Relaxed structures: amorphous Ge38As7Se55

A learned potential made each cell by melting and quenching, and DFT then relaxed it at 0 K.

A cell of the glass, with its volume free (As6Ge37Se53), relaxed in r2SCAN+rVV10:
96
Lattice="13.8489 0 0 0 13.8489 0 0 0 13.8489" pbc="T T T"
Se 1.697 12.435 0.021
As 9.18 6.476 0.09
Se 3.657 7.903 0.403
As 3.236 5.525 0.616
Se 13.205 3.49 0.714
Se 4.355 1.726 0.77
Se 7.093 7.422 0.824
Ge 10.826 3.281 1.134
As 0.471 9.062 1.17
Se 4.918 11.113 1.154
Se 13.026 0.144 1.348
Ge 6.771 1.765 1.351
Se 9.344 12.527 1.372
Ge 13.661 6.718 1.473
Ge 12.269 10.219 1.91
Se 6.669 4.053 2.062
As 9.649 5.17 2.147
Ge 2.826 11.85 2.356
Se 1.669 5.701 2.559
Se 10.538 8.622 2.588
Ge 11.046 13.806 2.551
Ge 11.607 6.499 2.789
Ge 4.218 0.343 2.983
Se 10.076 2.049 3.013
Se 6.631 0.393 3.286
Se 7.16 9.662 3.6
Ge 13.603 11.679 3.601
Se 3.305 9.394 3.865
Se 4.961 6.156 4.036
Se 0.044 2.192 4.223
Se 3.751 2.384 4.434
Ge 5.881 3.884 4.503
Ge 9.14 10.682 4.558
Se 11.66 12.882 4.612
Ge 1.762 3.918 4.781
Ge 5.302 10.044 4.934
Se 12.417 5.831 4.956
Se 13.543 9.915 5.5
Se 4.678 12.305 5.474
Se 8.515 5.394 5.642
Ge 4.364 6.828 6.203
Ge 0.312 1.267 6.339
Ge 2.259 9.554 6.262
Se 8.614 12.358 6.271
Ge 10.631 6.29 6.426
Se 1.512 13.068 6.38
Se 10.279 2.056 6.534
Se 2.063 7.07 6.587
Se 10.22 8.615 6.601
Ge 6.46 13.002 6.861
Se 6.399 1.545 6.989
Se 5.427 8.846 7.011
Ge 13.767 11.542 7.3
Se 1.812 2.72 7.565
Ge 12.097 1.009 7.68
Ge 7.445 5.517 7.749
Se 5.121 5.183 7.797
Ge 8.468 1.866 8.078
Se 11.798 12.548 8.205
As 11.134 5.146 8.606
Se 13.449 5.799 8.77
Ge 11.081 9.243 8.874
Se 0.654 10.046 8.923
Se 5.521 12.189 8.91
Se 8.56 9.982 8.986
Ge 0.352 3.575 9.24
Ge 8.066 7.573 9.171
Se 8.185 3.89 9.36
Se 9.061 0.17 9.672
Se 12.36 2.164 9.773
Se 10.346 6.974 10.043
Se 1.553 13.689 10.061
Ge 6.898 13.327 10.425
Se 2.517 6.772 10.74
Se 1.954 3.413 11.043
Se 6.676 7.885 11.087
Ge 0.887 11.557 11.054
Se 3.537 10.444 11.213
Se 6.08 1.466 11.428
Ge 8.043 9.84 11.364
Se 11.655 12.431 11.929
Ge 1.43 0.926 12.264
Ge 2.515 8.562 12.258
Se 7.154 11.832 12.295
Ge 4.016 0.585 12.465
Ge 1.639 5.357 12.457
Se 8.18 4.708 12.661
Se 0.159 8.863 12.659
Ge 12.504 0.752 12.839
Se 9.891 9.322 12.754
Se 10.206 2.058 12.988
Ge 3.921 12.017 13.08
As 13.106 5.555 13.225
Ge 8.217 0.562 13.42
Ge 6.061 5.407 13.695
Ge 10.95 11.239 13.835

A cell of the glass, with its volume free (As8Ge38Se55), relaxed in r2SCAN+rVV10:
101
Lattice="14.0766 0 0 0 14.0766 0 0 0 14.0766" pbc="T T T"
Se 0.765 0.122 0.127
Ge 0.774 8.91 0.428
Se 5.414 2.871 0.456
Ge 1.616 2.289 0.625
As 4.708 12.8 0.665
Se 2.557 6.184 1.22
As 8.05 9.544 1.376
Ge 4.447 10.403 1.386
Se 13.128 7.451 1.633
Ge 9.188 11.779 1.554
Se 6.782 6.251 1.872
Se 11.416 1.482 2.235
Se 7.657 13.502 2.212
Se 10.623 5.041 2.275
Ge 0.596 5.671 2.681
Se 2.486 2.52 2.801
Se 2.572 10.21 2.813
Se 11.225 11.716 2.852
Ge 2.448 12.687 2.879
As 6.264 9.979 3.022
Ge 8.823 6.405 3.067
Se 9.57 8.695 3.073
As 5.408 7.614 3.283
Ge 0.137 2.73 3.558
Ge 10.622 3.154 3.754
Ge 13.363 8.557 3.937
Ge 11.045 13.849 3.861
Se 0.272 12.425 3.99
Ge 8.699 0.117 4.244
Se 1.463 7.386 4.356
Se 8.447 2.474 4.539
Se 5.049 0.828 4.838
Ge 0.197 0.558 4.915
Se 11.801 6.633 5.14
Ge 3.425 13.159 5.199
Se 8.429 5.795 5.302
Se 3.59 4.738 5.388
Ge 6.437 7.127 5.547
Ge 12.115 4.191 5.625
Se 7.777 12.606 5.831
Se 12.063 0.327 5.916
Se 0.29 3.644 5.942
Ge 9.32 8.767 5.929
Ge 2.133 10.149 6.374
Ge 1.823 6.106 6.517
As 10.448 11.061 6.477
Se 7.014 9.164 6.583
Se 4.247 11.4 6.56
Se 12.61 9.906 6.721
As 1.749 0.024 6.845
Ge 5.251 5.419 6.875
Ge 4.991 1.58 7.036
Se 6.562 3.403 7.164
Se 3.463 8.123 7.166
Ge 11.932 7.722 7.306
Se 2.751 2.023 7.72
Se 10.973 4.134 7.756
Ge 7.747 13.362 8.098
Se 9.433 0.937 8.24
Se 9.909 7.888 8.557
Se 13.671 6.893 8.713
Ge 13.329 12.148 8.666
Se 5.622 0.06 8.778
Ge 9.956 10.431 8.765
Se 1.246 10.637 8.83
Ge 12.795 1.392 9.225
Ge 12.724 4.788 9.214
Se 5.262 6.039 9.226
Ge 2.359 12.839 9.293
Se 7.923 11.439 9.526
Ge 3.312 7.886 9.653
Se 0.291 3.298 9.798
Se 8.426 4.249 9.838
Se 5.016 9.667 9.901
Ge 5.897 3.647 10.035
Ge 9.222 1.854 10.438
Se 11.713 10.776 10.402
Se 0.154 13.695 10.412
Se 11.373 1.868 11.322
As 12.179 7.583 11.514
Se 11.71 5.163 11.574
Se 3.616 0.944 11.66
Ge 9.25 5.415 11.792
Se 7.559 1.091 11.872
Se 3.052 4.691 11.859
Se 8.769 7.752 11.877
Se 2.292 11.49 11.93
Ge 4.498 10.475 12.028
Se 0.458 7.446 12.285
Ge 6.723 3.341 12.575
Se 6.03 12.107 12.822
Ge 11.219 10.506 12.879
Ge 3.477 2.74 13.186
Ge 2.82 13.401 13.258
Ge 1.412 5.45 13.407
As 10.611 8.131 13.438
Se 9.783 12.336 13.366
Se 8.698 4.245 13.718
Se 4.363 8.786 13.68
Se 13.343 10.816 13.787
Se 13.908 3.771 14.042

A cell of the glass, with its volume free (As6Ge37Se54), relaxed in r2SCAN+rVV10:
97
Lattice="14.0218 0 0 0 14.0218 0 0 0 14.0218" pbc="T T T"
Se 1.039 1.275 0.393
Se 8.177 2.321 0.376
Se 8.29 6.112 0.435
Ge 12.925 0.493 0.88
Se 12.609 12.124 0.902
Se 6.343 11.508 1.026
Se 11.499 4.828 1.157
As 6.08 5.444 1.185
Ge 9.255 4.173 1.452
Ge 5.836 7.893 1.597
Se 3.63 8.863 1.808
Ge 4.035 11.384 2.061
As 13.018 3.56 2.534
Ge 7.498 1.872 2.609
Se 11.973 1.448 2.874
Se 0.827 6.807 2.873
Se 10.866 9.126 2.97
Se 0.854 10.472 3.12
Se 5.204 1.741 3.161
Ge 7.669 11.032 3.313
Se 8.542 13.86 3.329
Se 7.274 8.331 3.47
Se 1.654 0.09 3.715
Se 8.465 3.808 3.658
Ge 2.323 8.405 4.064
Ge 12.723 10.117 4.057
Se 2.25 3.579 4.172
Se 5.471 11.641 4.448
Se 12.258 12.406 4.59
Ge 0.67 5.396 4.723
Se 4.488 6.323 4.68
Se 12.557 4.383 4.792
Ge 0.827 12.278 5.066
As 5.979 2.656 5.347
Ge 10.434 8.608 5.279
Ge 0.746 1.691 5.36
Se 9.581 6.466 5.638
Ge 6.059 7.887 5.56
Ge 8.262 0.022 5.757
Se 12.69 8.769 6.031
Ge 4.044 13.756 6.023
Ge 3.716 3.314 6.12
Se 9.844 1.799 6.221
Ge 5.049 10.054 6.239
Se 8.776 10.021 6.306
Ge 3.514 5.689 6.823
Se 1.228 6.414 6.801
Ge 9.657 12.25 6.825
Se 2.789 10.212 6.896
As 6.207 0.825 6.96
Ge 12.153 11.903 7.133
Ge 7.768 6.966 7.169
Se 2.681 1.562 7.286
Se 7.238 4.611 7.536
As 2.809 12.409 7.924
Se 12.747 0.092 8.038
Se 6.281 10.698 8.178
Ge 10.517 0.849 8.3
Se 11.261 5.455 8.332
Se 4.445 6.946 8.621
Se 0.148 3.025 8.887
Se 9.05 13.126 8.998
Ge 6.006 5.273 9.432
Ge 8.701 7.716 9.485
Ge 4.62 11.867 9.455
Ge 12.1 3.762 9.718
Ge 1.735 4.699 9.742
Se 12.745 8.147 9.97
Se 5.126 3.187 10.128
Se 10.296 2.279 10.15
Ge 10.737 6.615 10.423
Se 8.459 9.977 10.369
Se 2.148 0.508 10.61
Se 1.733 9.629 10.711
Se 5.828 13.537 10.654
Ge 0.057 6.254 11.008
Se 7.41 6.277 11.008
Se 12.233 11.739 10.974
Ge 3.751 10.65 11.445
Se 12.397 4.713 11.892
Ge 12.57 9.594 11.908
Ge 0.409 1.732 11.989
Ge 3.916 14.019 12.001
Se 1.808 3.897 12.196
Se 5.071 8.828 12.201
Ge 4.176 3.515 12.308
Ge 8.913 9.928 12.674
As 0.789 9.42 12.928
Ge 11.335 12.649 12.983
Se 11.475 0.973 13.057
Se 0.765 7.064 13.179
Se 9.028 12.246 13.219
Se 4.585 5.615 13.346
Se 3.163 12.103 13.274
Se 10.87 8.726 13.383
Se 4.613 1.594 13.627
Ge 6.7 9.418 13.848

A cell of the glass, with its volume free (As8Ge38Se55), relaxed in r2SCAN+rVV10:
101
Lattice="14.1438 0 0 0 14.1438 0 0 0 14.1438" pbc="T T T"
Ge 13.677 5.589 0.044
Se 4.08 11.581 0.108
Ge 1.999 8.473 0.208
Se 4.685 7.639 0.345
As 7.28 6.898 0.408
Ge 1.036 12.634 0.48
Ge 9.986 6.59 0.572
Se 12.61 12.888 0.857
Se 0.287 10.194 1.035
Ge 6.707 4.625 1.12
Se 10.68 8.95 1.194
Ge 11.907 1.012 1.373
Se 11.776 5.235 1.445
Se 1.138 6.598 1.466
Se 8.625 3.663 2.148
Se 13.503 2.421 2.333
Se 2.892 2.569 2.441
Se 6.856 10.303 2.367
Ge 4.731 11.408 2.421
Se 10.159 0.479 2.944
Ge 5.494 8.115 2.851
Se 6.846 0.003 3.141
Se 5.4 4.793 3.141
Se 1.325 13.016 3.052
As 4.415 13.782 3.098
Ge 12.172 9.1 3.34
Ge 1.2 1.249 3.365
Se 3.396 9.596 3.42
Se 10.69 11.15 3.474
Ge 7.298 3.733 4.168
Ge 8.658 7.048 4.178
Ge 7.989 11.403 4.508
As 2.534 5.7 4.612
As 11.248 1.512 4.801
Ge 3.396 3.218 4.832
Se 11.09 7.192 4.925
Ge 7.106 1.391 5.074
Se 0.272 5.946 5.253
Ge 11.312 12.093 5.564
Ge 4.152 13.352 5.568
Se 12.76 13.972 5.611
Se 1.369 1.854 5.653
Se 8.198 5.164 5.788
Se 8.275 9.111 5.78
Ge 4.091 9.807 5.816
Se 5.706 11.527 6.129
Ge 9.283 0.887 6.228
Se 5.374 7.878 6.329
Se 5.39 0.973 6.64
Ge 10.521 8.824 6.61
Ge 3.548 6.366 6.716
Se 12.399 10.332 6.687
Ge 1.858 12.902 6.684
Se 9.344 12.679 6.82
Se 11.825 4.057 6.86
Se 2.105 10.304 6.856
Ge 13.998 5.099 7.431
Se 4.529 4.533 7.933
Se 9.349 1.89 8.381
Se 2.238 7.28 8.511
Ge 11.838 1.964 8.727
Se 12.915 6.942 8.655
Se 3.012 13.732 8.749
Ge 11.16 5.336 8.755
Se 9.064 6.424 8.752
As 0.941 3.582 9.114
As 10.223 8.511 9.087
Se 13.357 12.579 9.236
Se 8.227 9.851 9.306
Ge 2.818 5.158 9.462
Se 6.681 12.942 10.044
Ge 1.304 13.22 10.25
Ge 14.101 10.184 10.429
Se 4.654 1.937 10.52
Se 11.438 3.757 10.564
Ge 9.056 13.455 10.559
Ge 12.451 0.223 10.821
Se 7.198 4.699 10.854
Se 4.789 9.361 11.014
Ge 13.81 4.646 11.057
Ge 7.131 8.831 11.179
Se 8.238 1.527 11.585
Se 1.788 11.326 11.584
As 6.096 0.364 11.735
Se 0.547 0.803 11.693
Se 3.455 5.417 11.75
Ge 5.216 3.832 11.823
Se 1.189 8.006 12.018
Se 11.991 10.491 11.97
Ge 7.748 6.619 12.12
As 13.181 6.973 12.206
Se 10.144 6.779 12.267
Ge 11.731 12.826 12.707
Se 0.232 3.557 13.116
Se 7.548 9.992 13.247
Se 9.398 12.633 13.164
Ge 5.212 9.703 13.322
Se 11.018 1.934 13.559
Ge 12.667 9.03 13.832
Ge 8.789 0.875 13.984
Se 5.491 2.992 14.022

A cell of the glass, with its volume free (As6Ge38Se55), relaxed in r2SCAN+rVV10:
99
Lattice="14.0499 0 0 0 14.0499 0 0 0 14.0499" pbc="T T T"
Ge 1.483 6.616 0.419
Se 1.122 4.264 0.467
Ge 3.436 12.363 0.486
Se 5.552 1.42 0.662
Se 11.415 4.804 0.668
Se 2.739 10.111 0.977
Ge 7.288 2.98 1.317
Se 5.708 11.766 1.268
Ge 7.09 13.772 1.278
As 3.245 3.848 1.483
Ge 9.794 6.204 1.618
Se 12.927 1.692 1.728
Ge 9.687 1.695 1.802
As 2.449 0.127 1.853
Ge 10.093 9.711 1.885
Se 11.075 11.834 2.078
Se 1.512 7.236 2.711
Ge 12.532 3.959 2.817
Se 7.992 9.48 2.849
As 0.769 12.606 2.841
Ge 3.406 5.88 3.037
Se 5.279 7.32 2.973
Se 11.171 7.798 2.984
Se 8.203 0.22 3.259
Ge 8.753 4.852 3.504
Se 6.622 3.781 3.559
Ge 13.673 0.581 3.68
Se 3.999 14.037 3.696
Se 10.304 3.125 3.962
Ge 11.239 12.009 4.431
Se 3.324 10.2 4.603
Ge 2.465 12.46 4.607
Se 0.948 2.21 4.761
Ge 9.404 8.568 4.806
Se 11.731 0.167 5.03
Se 3.347 4.639 5.127
Ge 5.98 6.253 5.073
Se 12.933 10.512 5.101
Se 8.598 6.197 5.421
Se 0.125 6.63 5.701
Se 6.078 12.513 6.037
Se 9.592 11.461 6.055
Ge 4.86 10.495 6.367
Se 6.485 8.646 6.503
Ge 2.104 5.875 6.743
Se 1.628 12.831 6.759
Ge 1.405 1.182 6.923
Se 3.755 1.832 7.11
Ge 11.547 10.352 7.06
Se 11.012 7.974 7.304
Se 12.295 3.586 7.368
Ge 13.019 1.28 7.696
Ge 13.255 7.327 7.818
Se 3.12 7.817 7.758
Se 0.433 9.439 7.809
Se 5.882 4.967 7.977
Ge 5.349 7.27 8.248
Ge 5.635 12.704 8.381
Se 1.729 4.461 8.628
Se 4.145 10.827 8.596
Ge 13.467 5.005 8.876
Se 9.483 4.07 9.04
As 4.415 0.771 9.134
Se 6.534 1.912 9.088
Se 8.919 10.252 9.393
Ge 8.277 7.656 9.513
Ge 11.238 11.127 9.49
Se 0.424 12.516 9.753
As 9.09 0.085 9.909
Ge 7.559 12.238 9.904
Ge 0.309 10.151 10.038
Ge 12.469 0.935 10.175
Ge 5.945 3.996 10.204
Se 6.007 7.892 10.429
Ge 11.077 3.029 10.516
Se 12.255 9.378 10.789
As 11.002 13.112 10.984
Ge 8.244 4.478 11.078
Se 12.758 4.7 11.118
Se 2.121 9.441 11.331
Se 4.045 3.588 11.557
Se 9.405 6.593 11.624
Se 6.168 11.859 11.761
Ge 7.729 0.844 11.974
Ge 0.808 13.182 12.023
Se 13.99 1.317 12.066
Se 3.175 13.094 12.26
Se 9.443 2.894 12.417
Se 3.513 7.016 13.278
Ge 1.028 9.87 13.404
Se 13.645 11.767 13.495
Ge 4.445 4.849 13.599
Se 6.594 8.486 13.59
Se 10.356 9.369 13.608
Ge 7.524 10.828 13.624
Ge 8.737 7.582 13.772
Se 13.695 7.961 13.785
Se 8.924 13.649 13.793
Se 6.804 4.91 13.902

A cell of the glass, with its volume free (As8Ge38Se55), relaxed in r2SCAN+rVV10:
101
Lattice="14.2354 0 0 0 14.2354 0 0 0 14.2354" pbc="T T T"
As 4.24 0.45 0.103
Se 3.432 4.423 0.086
Se 7.857 9.731 0.166
Se 1.513 10.846 0.389
Se 4.26 8.533 0.585
Se 12.871 1.845 0.697
Se 7.745 5.756 0.677
Ge 3.861 11.173 0.976
As 0.316 3.522 1.067
Ge 11.033 12.74 1.323
Ge 3.772 2.524 1.48
Se 9.678 0.397 1.554
Ge 11.49 5.358 2.336
Se 1.679 2.298 2.642
Se 10.209 10.879 2.552
Se 5.662 3.326 2.682
Se 13.096 13.249 2.813
Se 6.401 13.734 2.838
Ge 11.5 1.468 2.922
Se 13.766 5.413 2.99
Se 10.179 3.583 3.109
Se 13.876 9.4 3.082
Se 10.597 7.32 3.295
Ge 12.317 11.046 3.674
Se 4.587 10.83 3.865
Ge 5.901 1.457 4.112
Ge 12.877 7.48 4.107
Se 4.37 7.08 4.447
Ge 6.072 12.489 4.846
Ge 6.94 7.78 4.94
Se 3.877 1.149 5.291
Ge 12.955 13.674 5.293
Se 11.727 1.401 5.426
Se 8.199 11.571 5.385
Ge 4.041 9.229 5.466
Se 7.66 1.76 5.628
Se 7.699 5.51 5.635
Se 1.449 4.932 5.711
Se 1.026 13.916 5.8
Se 12.084 11.569 5.993
Se 1.865 9.411 6.213
Se 12.69 7.674 6.485
Ge 3.471 5.97 6.555
Ge 5.512 4.358 6.711
Ge 5.21 13.842 6.733
Se 9.554 8.87 6.931
Se 5.862 8.703 7.096
Ge 0.307 6.388 7.247
Ge 7.717 10.324 7.321
Ge 6.047 1.89 7.574
Se 4.044 11.995 7.75
Se 9.895 3.598 8.049
Ge 8.395 5.413 7.968
As 2.257 7.757 8.002
Ge 0.89 13.987 8.14
Se 9.618 0.034 8.434
As 13.421 4.682 8.627
Se 13.05 0.626 8.91
Ge 8.25 1.986 8.942
Ge 9.408 7.492 8.886
Se 6.287 5.12 8.988
Se 0.699 11.817 9.102
Se 2.701 0.903 9.156
Se 11.271 11.228 9.422
As 1.312 3.907 9.562
As 7.344 11.027 9.637
Se 11.607 7.761 9.788
Ge 3.876 13.15 9.827
Ge 9.325 12.475 9.938
Ge 12.966 12.768 10.06
Se 2.363 5.939 10.361
Ge 8.187 8.882 10.579
Se 0.366 9.175 10.594
Se 6.057 14.047 10.551
As 12.532 5.71 10.69
Ge 2.859 9.358 10.843
Se 4.299 3.039 11.092
Ge 8.91 2.694 11.285
Se 6.125 7.831 11.337
Se 8.746 5.21 11.383
Ge 0.374 6.953 11.38
As 2.834 11.802 11.63
Se 0.336 3.363 11.728
Se 11.092 2.116 11.813
Ge 5.439 1.33 12.304
Se 9.095 12.902 12.264
Se 13.125 13.055 12.395
Ge 2.474 2.992 12.651
Ge 9.37 8.783 12.798
Se 5.032 11.545 12.763
Ge 6.521 4.917 12.868
Se 11.513 9.681 13.101
Ge 5.86 9.284 13.201
Ge 11.117 12.049 13.185
Se 2.142 0.726 13.28
Se 7.424 2.337 13.253
Ge 2.251 8.969 13.318
Ge 9.468 6.325 13.449
Se 0.788 7.106 13.726
Se 11.641 5.475 14.097
Ge 10.649 2.829 14.175
